Relaxed structures from a DFT study of Ca on In's site at the intrinsic stacking fault on (111) in InP (F-43m)

They can include metastable forms, forms that only their symmetry keeps from distorting, and reference structures, such as a clean host or a free molecule. Many lattices were held, and may come from another functional. Learned potentials proposed many of the starting structures, and made any amorphous part.

A periodic cell with the fault and a point defect at one site (1 Ca, 95 In and 96 P atoms, charge -1), relaxed in r2SCAN:
192
Lattice="12.6145 -7.283 0 0 14.566 0 0 0 27.4822" pbc="T T T"
In 10.516 -3.643 -0.002
In 6.304 3.639 -0.002
In 2.103 10.928 -0.002
P 6.305 -3.64 2.56
P 10.516 -3.643 2.57
P 0 0 2.566
P 4.205 0 2.566
P 8.408 0.002 2.56
P 2.102 3.642 2.566
P 6.304 3.64 2.57
P 10.514 3.642 2.56
P 0 7.281 2.56
P 4.206 7.281 2.56
P 8.412 7.285 2.56
P 2.103 10.929 2.57
In 8.407 -4.853 3.42
In 2.103 -1.209 3.434
In 6.308 -1.214 3.425
In 10.509 -1.212 3.42
In 0.004 2.426 3.434
In 4.201 2.426 3.433
In 8.413 2.43 3.42
In 2.103 6.07 3.425
In 6.311 6.071 3.42
In 10.512 6.069 3.425
In 0.001 9.707 3.42
In 4.205 9.708 3.42
P 8.404 -4.849 5.989
P 2.102 -1.206 6.004
P 6.305 -1.212 5.996
P 10.504 -1.211 5.989
P 0.007 2.424 6.004
P 4.198 2.424 6.004
P 8.416 2.433 5.989
P 2.103 6.067 5.996
P 6.315 6.072 5.989
P 10.514 6.071 5.996
P 0.002 9.703 5.989
P 4.203 9.703 5.989
In 10.506 -6.062 6.849
In 12.605 -2.425 6.849
In 6.314 1.222 6.848
In 4.215 4.858 6.848
In 0.003 12.129 6.849
In 4.202 12.13 6.849
In 8.407 -2.425 6.863
In 2.102 1.214 6.909
In 10.512 1.214 6.857
In 8.413 4.857 6.862
In 2.103 8.493 6.863
In 6.308 8.497 6.857
P 10.497 -6.058 9.411
P 8.409 -2.427 9.433
P 12.599 -2.419 9.411
P 6.323 1.224 9.411
P 10.512 1.214 9.424
P 4.222 4.863 9.411
P 8.412 4.857 9.433
P 2.103 8.495 9.433
P 6.307 8.497 9.424
P 0.002 12.12 9.411
P 4.204 12.12 9.411
P 2.103 1.214 9.477
In 10.512 -3.641 10.307
In 4.246 -0.023 10.288
In 8.411 0.003 10.296
In 12.612 0 10.296
In 6.309 3.642 10.306
In 10.514 3.639 10.296
In 2.103 3.689 10.288
In 4.208 7.283 10.296
In 8.409 7.286 10.295
In 12.574 7.26 10.288
In 2.103 10.924 10.307
In 6.306 10.922 10.296
P 4.347 -0.083 12.818
P 2.102 3.806 12.818
P 12.473 7.201 12.819
P 10.526 -3.65 12.885
P 8.451 -0.013 12.872
P 12.605 0.041 12.872
P 6.292 3.633 12.885
P 10.48 3.612 12.872
P 4.214 7.325 12.872
P 8.368 7.27 12.872
P 2.102 10.941 12.886
P 6.338 10.895 12.872
In 4.249 -2.442 13.719
In 8.422 -2.435 13.726
Ca 2.104 1.214 13.69
In 6.341 1.182 13.718
In 10.512 1.214 13.748
In 8.396 4.848 13.726
In 12.57 4.841 13.719
In 0.009 4.9 13.719
In 4.194 4.901 13.718
In 2.102 8.511 13.726
In 6.307 8.497 13.748
In 10.477 8.465 13.719
P 4.21 -2.42 16.313
P 8.411 -2.429 16.314
P 6.303 1.206 16.313
P 10.512 1.214 16.33
P 0.009 4.856 16.313
P 4.196 4.855 16.313
P 8.409 4.854 16.313
P 12.61 4.863 16.313
P 2.102 8.498 16.314
P 6.307 8.496 16.33
P 10.516 8.489 16.313
P 2.102 1.213 16.439
In 6.304 -3.636 17.169
In 10.519 -3.645 17.153
In 0.011 0.006 17.206
In 4.193 0.006 17.207
In 8.403 0 17.168
In 2.103 3.628 17.207
In 6.301 3.638 17.153
In 10.516 3.647 17.168
In 0.003 7.277 17.169
In 4.202 7.276 17.168
In 8.417 7.283 17.168
In 2.103 10.932 17.153
P 10.517 -3.645 19.739
P 6.302 3.638 19.739
P 2.102 10.93 19.739
P 6.313 -3.642 19.751
P 4.225 -0.012 19.786
P 8.413 -0.006 19.75
P 10.506 3.641 19.75
P 2.102 3.664 19.786
P 0.003 7.288 19.751
P 4.202 7.288 19.75
P 8.406 7.277 19.75
P 12.594 7.271 19.785
In 8.416 -4.859 20.597
In 2.102 -1.211 20.606
In 6.321 -1.222 20.626
In 10.518 -1.218 20.598
In 0.003 2.426 20.606
In 4.202 2.426 20.606
In 8.403 2.424 20.598
In 2.103 6.085 20.626
In 6.302 6.065 20.598
In 10.498 6.061 20.626
In 0 9.717 20.598
In 4.205 9.717 20.598
P 8.412 -4.857 23.178
P 12.613 -4.855 23.186
P 6.315 -1.219 23.201
P 10.514 -1.216 23.178
P 4.206 2.428 23.187
P 8.407 2.426 23.179
P 2.102 6.079 23.201
P 6.304 6.067 23.179
P 10.503 6.064 23.201
P 0 9.713 23.179
P 4.205 9.713 23.178
P 2.102 13.35 23.187
In 10.512 -6.07 24.041
In 4.204 -2.428 24.041
In 8.419 -2.433 24.045
In 2.103 1.214 24.039
In 6.307 1.213 24.041
In 10.512 1.214 24.032
In 8.401 4.85 24.045
In 0 4.855 24.041
In 4.204 4.855 24.041
In 2.103 8.507 24.045
In 6.307 8.496 24.032
In 0 12.138 24.042
P 10.512 -6.069 26.617
P 4.204 -2.427 26.617
P 8.414 -2.43 26.62
P 2.102 1.214 26.616
P 6.307 1.214 26.617
P 10.512 1.214 26.609
P 0 4.855 26.617
P 4.205 4.855 26.617
P 8.405 4.852 26.62
P 2.103 8.502 26.62
P 6.307 8.497 26.609
P 0 12.138 26.617
In 6.308 -3.642 27.47
In 0 0 27.475
In 4.204 0 27.475
In 8.41 0 27.47
In 2.102 3.641 27.475
In 10.512 3.641 27.47
In 0 7.283 27.47
In 4.205 7.284 27.47
In 8.409 7.283 27.47

A periodic cell with the fault and a point defect at one site (1 Ca, 95 In and 96 P atoms, charge -1), relaxed in r2SCAN:
192
Lattice="12.6145 -7.283 0 0 14.566 0 0 0 27.4822" pbc="T T T"
In 8.41 0 -0.002
In 4.205 7.283 -0.002
P 6.292 -3.632 2.551
P 10.513 -3.644 2.559
P 0.001 0 2.565
P 4.203 0.001 2.559
P 8.41 0 2.57
P 2.102 3.639 2.559
P 10.515 3.643 2.56
P 6.323 3.651 2.551
P 0.001 7.265 2.551
P 4.205 7.283 2.57
P 8.413 7.284 2.56
P 2.101 10.926 2.56
In 8.395 -4.846 3.4
In 2.102 -1.213 3.435
In 6.302 -1.21 3.43
In 10.512 -1.22 3.43
In 0.001 2.427 3.435
In 4.221 2.437 3.399
In 8.417 2.43 3.43
In 2.104 6.062 3.43
In 6.313 6.074 3.43
In 10.514 6.07 3.435
In 0.001 9.693 3.4
In 4.199 9.713 3.43
P 8.382 -4.839 5.958
P 2.094 -1.209 6
P 6.298 -1.208 6
P 10.513 -1.225 6
P 0 2.417 6
P 4.233 2.444 5.958
P 8.42 2.434 6
P 2.103 6.057 6
P 6.318 6.075 6
P 10.522 6.074 6
P 0.001 9.678 5.959
P 4.195 9.716 6
In 10.473 -6.046 6.848
In 2.142 1.237 6.847
In 0.001 12.093 6.848
In 4.192 -2.42 6.872
In 8.4 -2.427 6.856
In 6.314 1.223 6.856
In 10.517 1.204 6.857
In 0.001 4.84 6.872
In 4.216 4.856 6.856
In 8.424 4.863 6.872
In 2.099 8.487 6.857
In 6.302 8.506 6.856
P 10.392 -6 9.377
P 4.189 -2.419 9.445
P 8.378 -2.404 9.428
P 6.344 1.229 9.428
P 10.508 1.174 9.428
P 2.224 1.284 9.376
P 0 4.837 9.445
P 4.237 4.879 9.428
P 8.426 4.864 9.445
P 2.108 8.457 9.428
P 6.272 8.512 9.428
P 0 11.999 9.377
In 6.292 -3.632 10.29
In 10.469 -3.635 10.273
Ca 0.002 0 10.312
In 4.233 0.034 10.273
In 8.41 0 10.296
In 2.146 3.649 10.273
In 10.528 3.601 10.273
In 6.324 3.651 10.29
In 0 7.265 10.29
In 4.206 7.283 10.296
In 8.383 7.317 10.273
In 2.087 10.883 10.273
P 10.508 -3.65 12.869
P 6.306 -3.641 12.877
P 4.2 0.007 12.869
P 8.41 0 12.88
P 2.107 3.633 12.869
P 6.309 3.642 12.877
P 10.521 3.642 12.869
P 0 7.281 12.877
P 4.205 7.283 12.88
P 8.415 7.29 12.869
P 2.093 10.925 12.869
P 0 0 13.043
In 4.197 -2.424 13.719
In 8.416 -2.431 13.729
In 6.301 1.21 13.729
In 10.512 1.22 13.729
In 0 4.846 13.719
In 4.199 4.852 13.729
In 8.417 4.859 13.719
In 2.102 8.503 13.729
In 6.313 8.493 13.729
In 10.514 -6.071 13.78
In 2.1 1.212 13.78
In 0 12.141 13.78
P 4.201 -2.426 16.312
P 8.408 -2.427 16.317
P 6.31 1.215 16.317
P 10.512 1.211 16.317
P 0 4.851 16.312
P 4.207 4.856 16.317
P 8.414 4.857 16.312
P 2.103 8.494 16.317
P 6.305 8.498 16.317
P 10.492 -6.058 16.362
P 2.123 1.225 16.362
P 0 12.115 16.362
In 6.303 -3.639 17.165
In 10.509 -3.63 17.186
In 0 0 17.15
In 4.216 -0.003 17.186
In 8.41 0 17.167
In 6.312 3.644 17.165
In 10.504 3.633 17.186
In 2.106 3.653 17.186
In 0 7.278 17.165
In 4.205 7.283 17.167
In 8.399 7.28 17.186
In 2.111 10.916 17.186
P 6.308 -3.642 19.746
P 0 0 19.738
P 8.41 0 19.747
P 6.306 3.641 19.746
P 0 7.284 19.746
P 4.205 7.283 19.747
P 10.513 -3.635 19.762
P 4.211 -0.004 19.762
P 2.102 3.648 19.762
P 10.506 3.638 19.762
P 8.404 7.279 19.762
P 2.109 10.921 19.762
In 8.41 -4.855 20.606
In 2.099 -1.212 20.603
In 6.313 -1.218 20.61
In 10.513 -1.208 20.61
In 0 2.423 20.603
In 4.205 2.427 20.606
In 8.404 2.425 20.61
In 2.102 6.075 20.61
In 6.302 6.065 20.61
In 10.516 6.071 20.603
In 0 9.71 20.606
In 4.211 9.707 20.61
P 8.409 -4.855 23.183
P 2.101 -1.213 23.179
P 6.31 -1.215 23.185
P 10.512 -1.211 23.185
P 0 2.425 23.179
P 4.206 2.428 23.183
P 8.407 2.426 23.185
P 2.103 6.072 23.185
P 6.305 6.068 23.185
P 10.514 6.07 23.179
P 0 9.71 23.183
P 4.207 9.709 23.185
In 10.512 -6.069 24.04
In 4.203 -2.427 24.034
In 8.412 -2.428 24.044
In 2.103 1.214 24.04
In 6.306 1.212 24.044
In 10.511 1.216 24.044
In 0 4.853 24.034
In 4.203 4.855 24.044
In 8.412 4.856 24.033
In 2.104 8.498 24.044
In 6.309 8.495 24.044
In 0 12.138 24.04
P 10.513 -6.07 26.612
P 4.201 -2.425 26.605
P 8.41 -2.427 26.616
P 2.102 1.213 26.612
P 6.308 1.213 26.616
P 10.512 1.214 26.616
P 0 4.85 26.605
P 4.205 4.856 26.616
P 8.414 4.858 26.605
P 2.104 8.497 26.616
P 6.307 8.496 26.616
P 0.001 12.139 26.612
In 6.301 -3.638 27.466
In 10.514 -3.642 27.473
In 0.001 0 27.477
In 4.204 -0.001 27.473
In 2.101 3.641 27.473
In 6.314 3.645 27.466
In 10.513 3.643 27.473
In 0.001 7.275 27.466
In 8.412 7.282 27.473
In 2.103 10.926 27.473

A periodic cell with the fault and a point defect at one site (1 Ca, 95 In and 96 P atoms, charge -1), relaxed in r2SCAN:
192
Lattice="12.6145 -7.283 0 0 14.566 0 0 0 27.4822" pbc="T T T"
P 6.313 -3.645 2.571
P 10.513 -3.642 2.569
P 0.001 0 2.566
P 4.205 0 2.569
P 8.41 0 2.559
P 2.103 3.641 2.569
P 6.303 3.638 2.571
P 10.513 3.642 2.569
P 0.001 7.289 2.571
P 4.205 7.283 2.559
P 8.411 7.283 2.569
P 2.103 10.925 2.569
In 8.414 -4.858 3.431
In 2.102 -1.213 3.427
In 6.309 -1.214 3.421
In 10.512 -1.213 3.42
In 0.001 2.426 3.427
In 4.202 2.425 3.431
In 8.41 2.426 3.421
In 2.104 6.07 3.421
In 6.307 6.069 3.42
In 10.514 6.07 3.427
In 0.001 9.715 3.432
In 4.206 9.709 3.421
P 8.414 -4.858 6.004
P 2.101 -1.213 6.001
P 6.308 -1.212 5.993
P 10.51 -1.214 5.993
P 0 2.426 6
P 4.201 2.425 6.004
P 8.411 2.426 5.993
P 2.105 6.069 5.993
P 6.307 6.071 5.993
P 10.514 6.07 6
P 0 9.715 6.004
P 4.203 9.709 5.993
In 10.516 -6.071 6.871
In 4.207 -2.429 6.851
In 8.408 -2.427 6.855
In 2.099 1.212 6.871
In 6.309 1.216 6.856
In 10.513 1.212 6.856
In 0 4.857 6.85
In 4.207 4.856 6.855
In 8.408 4.855 6.85
In 2.102 8.495 6.856
In 6.306 8.499 6.855
In 0 12.143 6.871
P 10.517 -6.072 9.441
P 4.209 -2.43 9.418
P 8.405 -2.425 9.424
P 2.097 1.211 9.441
P 6.311 1.217 9.424
P 10.513 1.209 9.424
P 0 4.86 9.418
P 4.209 4.857 9.424
P 8.406 4.853 9.418
P 2.102 8.492 9.424
P 6.303 8.5 9.424
P 0 12.144 9.441
In 6.307 -3.641 10.299
In 10.512 -3.634 10.285
In 0 0 10.345
In 4.212 -0.003 10.285
In 8.41 0 10.296
In 2.103 3.649 10.285
In 6.308 3.642 10.299
In 10.506 3.638 10.285
In 0 7.283 10.299
In 4.205 7.283 10.295
In 8.403 7.28 10.285
In 2.109 10.92 10.285
P 6.31 -3.643 12.875
P 10.514 -3.622 12.853
P 0 0 12.919
P 4.22 -0.011 12.853
P 8.409 0 12.869
P 6.304 3.64 12.875
P 10.494 3.633 12.853
P 2.101 3.661 12.853
P 0 7.287 12.875
P 4.205 7.283 12.869
P 8.394 7.272 12.853
P 2.12 10.916 12.853
In 10.471 -6.046 13.728
In 4.207 -2.429 13.745
In 8.412 -2.425 13.739
In 2.143 1.237 13.728
In 6.308 1.21 13.739
In 10.508 1.215 13.739
In 0 4.858 13.745
In 4.202 4.858 13.739
In 8.407 4.854 13.745
In 2.105 8.498 13.739
In 6.306 8.493 13.739
In 0 12.091 13.729
P 10.368 -5.986 16.259
P 4.192 -2.421 16.323
P 8.38 -2.4 16.315
P 6.346 1.225 16.316
P 10.503 1.174 16.315
P 2.247 1.297 16.259
P 0 4.841 16.323
P 4.234 4.883 16.315
P 8.422 4.862 16.323
P 2.112 8.457 16.316
P 6.269 8.508 16.315
P 0 11.972 16.259
Ca 0 0 17.116
In 6.295 -3.634 17.165
In 10.473 -3.627 17.157
In 4.238 0.027 17.157
In 8.409 0 17.184
In 6.32 3.649 17.165
In 10.519 3.599 17.157
In 2.142 3.656 17.157
In 0 7.268 17.165
In 4.205 7.283 17.184
In 8.377 7.31 17.157
In 2.096 10.883 17.157
P 6.309 -3.643 19.746
P 10.522 -3.643 19.746
P 4.2 -0.008 19.746
P 2.094 3.641 19.746
P 6.306 3.64 19.746
P 10.509 3.649 19.746
P 0.001 7.284 19.746
P 8.415 7.275 19.745
P 2.106 10.932 19.746
P 8.41 -0.001 19.762
P 4.205 7.283 19.762
P 0 0 19.867
In 8.418 -4.86 20.59
In 2.089 -1.206 20.641
In 6.301 -1.214 20.601
In 10.516 -1.221 20.601
In 0.001 2.412 20.641
In 4.198 2.423 20.59
In 8.414 2.433 20.601
In 2.1 6.063 20.601
In 6.315 6.069 20.601
In 10.526 6.076 20.64
In 0.001 9.719 20.59
In 4.201 9.716 20.601
P 8.414 -4.858 23.175
P 2.123 -1.226 23.219
P 6.311 -1.219 23.184
P 10.516 -1.21 23.184
P 0.001 2.45 23.219
P 4.202 2.425 23.175
P 8.405 2.427 23.184
P 2.101 6.073 23.184
P 6.305 6.064 23.184
P 10.493 6.057 23.219
P 0.001 9.714 23.175
P 4.211 9.71 23.184
In 10.515 -6.071 24.039
In 8.416 -2.431 24.032
In 2.102 1.212 24.039
In 6.303 1.21 24.032
In 10.513 1.219 24.032
In 4.201 4.852 24.032
In 2.104 8.502 24.032
In 6.313 8.493 24.032
In 0.001 12.14 24.039
In 4.22 -2.436 24.06
In 8.397 4.847 24.06
In 0.001 4.871 24.06
P 10.512 -6.069 26.62
P 4.214 -2.433 26.635
P 8.413 -2.43 26.613
P 2.105 1.214 26.62
P 6.305 1.212 26.613
P 10.513 1.217 26.613
P 0.001 4.865 26.634
P 4.203 4.854 26.613
P 8.402 4.85 26.634
P 2.103 8.5 26.613
P 6.311 8.495 26.613
P 0.001 12.136 26.62
In 6.317 -3.647 27.479
In 10.514 -3.642 27.475
In 0.001 0 27.472
In 4.206 -0.001 27.475
In 8.411 0 27.465
In 2.103 3.641 27.475
In 6.299 3.636 27.479
In 10.513 3.642 27.475
In 0.001 7.293 27.479
In 4.206 7.283 27.465
In 8.411 7.282 27.475
In 2.104 10.925 27.475

A periodic cell with the fault and a point defect at one site (1 Ca, 95 In and 96 P atoms, charge -1), relaxed in r2SCAN:
192
Lattice="12.6145 -7.283 0 0 14.566 0 0 0 27.4822" pbc="T T T"
In 0.004 0.002 0.037
In 4.202 0.003 0.037
In 2.103 3.638 0.037
P 6.313 -3.642 2.566
P 10.516 -3.643 2.559
P 4.229 -0.014 2.613
P 8.413 -0.004 2.566
P 6.304 3.639 2.559
P 10.507 3.641 2.566
P 2.103 3.669 2.613
P 0.003 7.288 2.566
P 4.203 7.288 2.566
P 8.407 7.279 2.566
P 12.591 7.27 2.613
P 2.103 10.929 2.559
In 8.415 -4.858 3.416
In 2.103 -1.212 3.425
In 6.326 -1.224 3.447
In 10.518 -1.216 3.415
In 0.002 2.427 3.426
In 4.204 2.427 3.426
In 8.405 2.425 3.416
In 2.103 6.091 3.447
In 6.303 6.067 3.416
In 10.495 6.059 3.447
In 0 9.717 3.416
In 4.206 9.717 3.415
P 8.413 -4.857 5.996
P 6.318 -1.219 6.021
P 10.515 -1.215 5.996
P -0.001 2.429 6.006
P 4.207 2.429 6.006
P 8.408 2.427 5.996
P 2.103 6.08 6.021
P 6.306 6.068 5.996
P 10.503 6.064 6.021
P 0.001 9.713 5.996
P 4.206 9.713 5.996
P 2.103 13.35 6.006
In 10.513 1.214 6.849
In 6.308 8.497 6.849
In 10.512 -6.069 6.86
In 4.207 -2.428 6.859
In 8.42 -2.433 6.864
In 2.103 1.214 6.856
In 6.309 1.214 6.859
In 8.401 4.85 6.865
In 0.001 4.856 6.86
In 4.206 4.856 6.859
In 2.103 8.508 6.864
In 0 12.138 6.859
P 10.513 -6.069 9.434
P 4.205 -2.428 9.434
P 8.414 -2.43 9.438
P 2.103 1.214 9.432
P 6.308 1.214 9.434
P 10.512 1.214 9.424
P 0 4.855 9.434
P 4.206 4.855 9.434
P 8.406 4.853 9.438
P 2.103 8.501 9.438
P 6.308 8.497 9.424
P 0.001 12.138 9.434
In 10.515 -3.643 10.301
In 0.001 0 10.295
In 4.205 0 10.294
In 8.412 0.001 10.292
In 12.613 0.001 10.292
In 2.103 3.641 10.294
In 6.306 3.64 10.302
In 10.513 3.64 10.291
In 4.207 7.284 10.292
In 8.409 7.284 10.291
In 2.103 10.927 10.301
In 6.308 10.922 10.292
P 10.511 -3.641 12.878
P 0.002 0.001 12.872
P 4.204 0 12.872
P 8.411 0.003 12.869
P 12.611 -0.001 12.869
P 2.103 3.64 12.872
P 6.309 3.642 12.879
P 10.515 3.638 12.869
P 4.209 7.282 12.869
P 8.409 7.286 12.869
P 2.103 10.923 12.878
P 6.305 10.921 12.869
In 4.206 -2.427 13.736
In 8.404 -2.425 13.728
In 2.103 1.214 13.742
In 6.307 1.212 13.736
In 10.512 1.214 13.742
In 0.002 4.856 13.736
In 4.203 4.856 13.736
In 8.416 4.859 13.728
In 2.102 8.489 13.728
In 6.307 8.496 13.742
In 10.513 8.495 13.736
In -0.001 12.139 13.736
P 10.515 -6.069 16.31
P 4.203 -2.426 16.31
P 8.395 -2.419 16.301
P 2.103 1.214 16.317
P 6.305 1.215 16.311
P 10.513 1.214 16.319
P 0.001 4.852 16.311
P 4.205 4.852 16.31
P 8.426 4.864 16.301
P 2.103 8.478 16.301
P 6.308 8.497 16.319
P 0.003 12.14 16.31
In 10.497 -3.633 17.148
In 6.324 3.65 17.148
In 2.103 10.906 17.148
In 6.302 -3.64 17.178
In 0.001 0 17.184
In 4.205 0 17.185
In 8.405 0.004 17.178
In 2.103 3.641 17.185
In 10.519 3.643 17.178
In -0.001 7.276 17.178
In 4.207 7.276 17.178
In 8.415 7.287 17.178
P 6.297 -3.637 19.748
P 10.484 -3.626 19.707
P 0.009 0.005 19.749
P 4.195 0.005 19.749
P 8.401 0.006 19.748
P 2.102 3.63 19.749
P 10.522 3.646 19.748
P 6.335 3.657 19.707
P -0.001 7.272 19.748
P 4.205 7.272 19.748
P 8.419 7.289 19.748
P 2.102 10.891 19.706
In 8.404 -4.847 20.606
In 12.574 -4.832 20.597
In 6.295 -1.206 20.616
In 10.502 -1.213 20.606
In 8.415 2.436 20.606
In 4.245 2.451 20.596
In 2.103 6.054 20.616
In 6.317 6.07 20.606
In 10.525 6.076 20.616
In 0.004 9.701 20.606
In 4.2 9.701 20.606
In 2.102 13.305 20.596
P 12.495 -4.786 23.126
P 4.326 2.498 23.125
P 2.102 13.213 23.125
P 6.294 -1.206 23.189
P 10.483 -1.191 23.178
P 8.445 2.441 23.178
P 12.609 2.39 23.178
P 2.103 6.054 23.189
P 6.337 6.092 23.178
P 10.525 6.077 23.189
P 4.211 9.674 23.178
P 8.375 9.724 23.178
In 10.486 -6.04 24.017
In 8.395 -2.419 24.033
In 12.577 -2.42 24.018
In 6.334 1.243 24.018
In 10.512 1.214 24.043
In 4.243 4.864 24.018
In 8.425 4.864 24.033
In 2.103 8.48 24.033
In 6.308 8.496 24.043
In 0.012 12.101 24.017
In 4.193 12.101 24.017
Ca 2.104 1.214 24.054
P 4.208 -2.419 26.609
P 8.412 -2.428 26.614
P 6.302 1.208 26.609
P 10.512 1.214 26.623
P 0.009 4.854 26.609
P 4.197 4.854 26.609
P 8.409 4.855 26.614
P 12.612 4.864 26.609
P 2.103 8.499 26.614
P 6.308 8.497 26.622
P 10.518 8.491 26.609
P 2.103 1.214 26.788
In 6.303 -3.636 27.465
In 10.521 -3.646 27.457
In 8.403 0.002 27.465
In 6.3 3.637 27.457
In 10.518 3.647 27.465
In 0.003 7.276 27.465
In 4.204 7.276 27.465
In 8.417 7.285 27.465
In 2.103 10.934 27.457

A periodic cell with the fault and a point defect at one site (1 Ca, 95 In and 96 P atoms, charge -1), relaxed in r2SCAN:
192
Lattice="12.6145 -7.283 0 0 14.566 0 0 0 27.4822" pbc="T T T"
Ca 0.002 0.001 0.006
P 6.309 -3.641 2.566
P 10.52 -3.643 2.561
P 4.199 -0.005 2.56
P 8.41 0.001 2.574
P 2.094 3.64 2.561
P 6.306 3.641 2.566
P 10.51 3.65 2.56
P 0 7.286 2.565
P 4.205 7.284 2.574
P 8.415 7.278 2.561
P 2.104 10.934 2.56
P 0 0.001 2.74
In 8.417 -4.859 3.41
In 6.3 -1.211 3.416
In 10.514 -1.22 3.416
In 4.197 2.424 3.41
In 8.415 2.434 3.416
In 2.101 6.063 3.416
In 6.314 6.072 3.416
In 0 9.72 3.41
In 4.199 9.717 3.416
In 2.099 -1.211 3.47
In 0 2.424 3.47
In 10.515 6.072 3.47
P 8.413 -4.856 5.995
P 2.127 -1.227 6.046
P 6.311 -1.218 6
P 10.515 -1.208 6
P 4.201 2.426 5.994
P 8.404 2.428 6
P 0 2.456 6.046
P 2.1 6.075 6
P 6.304 6.065 6
P 10.488 6.056 6.046
P 0 9.715 5.994
P 4.211 9.711 6
In 8.415 -2.429 6.85
In 6.303 1.211 6.85
In 10.511 1.22 6.85
In 4.2 4.854 6.85
In 2.104 8.503 6.85
In 6.312 8.494 6.85
In 10.514 -6.069 6.859
In 4.224 -2.438 6.881
In 2.101 1.214 6.859
In 8.391 4.845 6.881
In 0 4.877 6.881
In 0 12.141 6.859
P 10.511 -6.068 9.438
P 8.412 -2.428 9.43
P 2.104 1.215 9.438
P 6.306 1.213 9.43
P 10.512 1.216 9.43
P 4.203 4.856 9.43
P 2.103 8.499 9.43
P 6.309 8.496 9.43
P 0 12.137 9.438
P 4.215 -2.433 9.454
P 0 4.867 9.454
P 8.4 4.85 9.454
In 6.317 -3.647 10.302
In 10.512 -3.64 10.295
In 0 0.001 10.294
In 4.206 0.001 10.295
In 8.41 0.001 10.29
In 2.103 3.643 10.295
In 6.298 3.636 10.301
In 10.512 3.641 10.295
In 0 7.295 10.301
In 4.205 7.284 10.29
In 8.409 7.284 10.295
In 2.103 10.924 10.295
P 6.311 -3.644 12.882
P 10.51 -3.642 12.876
P 0 0 12.876
P 4.205 0.002 12.876
P 8.41 0 12.872
P 2.104 3.641 12.876
P 6.303 3.639 12.881
P 10.513 3.64 12.876
P 0 7.288 12.881
P 4.205 7.283 12.872
P 8.409 7.285 12.876
P 2.101 10.923 12.876
In 10.512 -6.069 13.737
In 4.204 -2.427 13.729
In 8.411 -2.425 13.74
In 2.102 1.214 13.737
In 6.308 1.211 13.74
In 10.509 1.214 13.74
In 0 4.855 13.729
In 4.203 4.858 13.74
In 8.41 4.856 13.729
In 2.105 8.497 13.74
In 6.306 8.494 13.74
In 0 12.139 13.737
P 10.513 -6.069 16.315
P 4.201 -2.425 16.306
P 8.409 -2.426 16.318
P 2.102 1.214 16.315
P 6.309 1.214 16.318
P 10.511 1.213 16.318
P 0 4.851 16.306
P 4.205 4.857 16.318
P 8.414 4.858 16.306
P 2.103 8.496 16.318
P 6.306 8.497 16.318
P 0 12.139 16.315
In 6.3 -3.637 17.166
In 10.513 -3.641 17.173
In 0 0 17.178
In 4.204 -0.001 17.173
In 8.41 0 17.181
In 2.101 3.642 17.173
In 6.314 3.646 17.166
In 10.512 3.643 17.173
In 0 7.275 17.166
In 4.205 7.283 17.181
In 8.41 7.282 17.173
In 2.103 10.926 17.173
P 6.292 -3.632 19.733
P 10.512 -3.644 19.742
P 0 0 19.747
P 4.202 0.001 19.741
P 2.101 3.639 19.741
P 10.514 3.644 19.741
P 6.322 3.651 19.733
P -0.001 7.265 19.733
P 8.412 7.284 19.742
P 2.1 10.927 19.741
P 8.409 0 19.752
P 4.205 7.283 19.752
In 8.394 -4.846 20.582
In 2.101 -1.213 20.617
In 6.302 -1.209 20.612
In 10.511 -1.22 20.612
In 0 2.427 20.617
In 4.22 2.437 20.581
In 8.416 2.431 20.611
In 2.103 6.063 20.611
In 6.312 6.074 20.612
In 10.513 6.07 20.617
In 0 9.693 20.581
In 4.198 9.713 20.611
P 8.381 -4.838 23.141
P 4.233 2.445 23.14
P 0 9.678 23.14
P 2.093 -1.208 23.181
P 6.298 -1.208 23.182
P 10.512 -1.224 23.182
P 0 2.418 23.182
P 8.419 2.433 23.181
P 2.102 6.059 23.182
P 6.316 6.076 23.182
P 10.521 6.075 23.182
P 4.195 9.717 23.182
In 10.472 -6.046 24.03
In 8.4 -2.426 24.039
In 2.142 1.238 24.029
In 6.313 1.223 24.039
In 10.516 1.206 24.039
In 4.214 4.857 24.039
In 2.098 8.489 24.039
In 6.301 8.506 24.04
In 0 12.093 24.029
In 4.191 -2.419 24.05
In 0 4.841 24.05
In 8.423 4.863 24.05
P 10.393 -6 26.559
P 4.191 -2.419 26.623
P 8.38 -2.404 26.612
P 6.342 1.229 26.611
P 10.506 1.178 26.611
P 2.224 1.285 26.558
P -0.001 4.841 26.623
P 4.234 4.879 26.612
P 8.423 4.864 26.623
P 2.108 8.461 26.611
P 6.273 8.512 26.612
P 0 12 26.558
In 6.292 -3.632 27.467
In 10.473 -3.634 27.451
In 4.231 0.031 27.451
In 8.41 0.001 27.477
In 10.524 3.605 27.451
In 2.141 3.651 27.451
In 6.322 3.651 27.467
In 0 7.267 27.467
In 4.205 7.284 27.477
In 8.384 7.314 27.451
In 2.09 10.888 27.451
